Relaxed structures: P42/nmc ZrO2(100) on F-43m BN(110)

1 cell of ZrO2(100) on 2 of BN(110), with [010] along [001]; the film is strained by +0.4% and −1.8% in the plane and +0.3% along its normal. The learned potential PET-MAD placed the film on the substrate, for up to three pairs of terminations. DFT then relaxed up to 6 Å on each side of the interface, with the rest of the substrate held and the rest of the film rigid, and the same atoms of each slab alone.

The strained slab of P42/nmc ZrO2(100) alone (22 O and 11 Zr atoms), relaxed in r2SCAN+rVV10:
33
Lattice="0 3.6106 0 -5.1061 0 0 0 0 32" pbc="T T F"
O -0.453 0.437 6.908
O -3.124 0.438 6.956
Zr -4.427 2.243 7.214
Zr -1.831 0.437 8.53
O -3.165 2.243 8.775
O -0.638 2.242 8.77
O -2.52 0.439 10.557
O -5.065 0.436 10.683
Zr -4.103 2.24 10.683
Zr -1.496 0.436 12.393
O -3.02 2.244 12.393
O -0.467 2.242 12.394
O -5.082 0.431 14.196
O -2.529 0.428 14.197
Zr -4.051 2.237 14.197
Zr -1.496 0.436 16
O -3.02 2.244 16
O -0.467 2.242 16.001
O -5.082 0.431 17.803
O -2.529 0.428 17.804
Zr -4.051 2.237 17.804
Zr -1.496 0.436 19.607
O -3.02 2.244 19.607
O -0.467 2.242 19.608
O -5.055 0.436 21.312
Zr -4.101 2.241 21.308
O -2.511 0.439 21.444
O -3.185 2.243 23.222
O -0.656 2.242 23.243
Zr -1.839 0.437 23.477
Zr -4.432 2.243 24.79
O -3.122 0.438 25.057
O -0.447 0.436 25.107
